Relaxed point defects in Ni31Si12 (P321)

Each is one defect in a periodic cell, named by the atoms that it adds and removes. Nearby atoms may have rearranged, and its site needn't be the most stable one. Unless it was free, the lattice is the bulk crystal's, which may come from another functional.

One interstitial C atom (CNi31Si12), relaxed in r2SCAN with the lattice free:
44
Lattice="6.6137 0.0066 0.0035 3.3011 -5.7223 0.0071 -0.0064 0.0115 -12.3048" pbc="T T T"
Ni 0.022 0.008 -11.859
Ni 3.304 -1.906 -11.633
Ni 7.54 -5.297 -11.103
Ni 4.871 -3.867 -11.112
Ni 7.416 -2.273 -11.108
Ni 2.422 -3.701 -9.974
Ni 5.284 -1.755 -9.98
Ni 2.176 -0.259 -9.99
Si 6.603 0.008 -9.569
Si 6.606 -3.814 -9.517
Si 3.297 -1.905 -8.974
Ni 7.794 -5.509 -8.606
Ni 4.534 -3.994 -8.627
Ni 7.47 -1.922 -8.62
Ni 2.455 -3.368 -7.37
Ni 4.997 -1.894 -7.37
Ni 2.45 -0.454 -7.365
Ni 9.897 -5.694 -7.292
Ni 6.604 -3.824 -7.105
Si 4.409 -3.923 -6.248
Si 7.573 -1.793 -6.248
Si 4.502 -0.008 -6.18
Ni 3.278 -1.937 -5.42
Ni 5.774 -5.232 -5.011
Ni 8.103 -3.772 -5.023
Ni 5.768 -2.379 -5.004
Ni 9.879 -5.685 -4.917
C 2.696 -2.836 -3.941
Ni 1.271 -1.648 -3.741
Ni 4.47 -0.279 -3.71
Ni 4.215 -3.813 -3.646
Si 6.556 -3.842 -3.336
Si 6.614 -0.013 -2.553
Ni 8.629 -3.821 -2.451
Ni 5.582 -5.571 -2.366
Ni 5.636 -2.047 -2.395
Si 3.363 -1.845 -2.286
Ni 4.116 -3.787 -1.129
Ni 1.284 -1.689 -1.13
Ni 4.632 -0.184 -1.148
Ni 6.617 -3.811 -0.883
Si 5.609 -5.684 -0.042
Si 8.74 -3.767 -0.037
Si 5.508 -1.99 -0.049
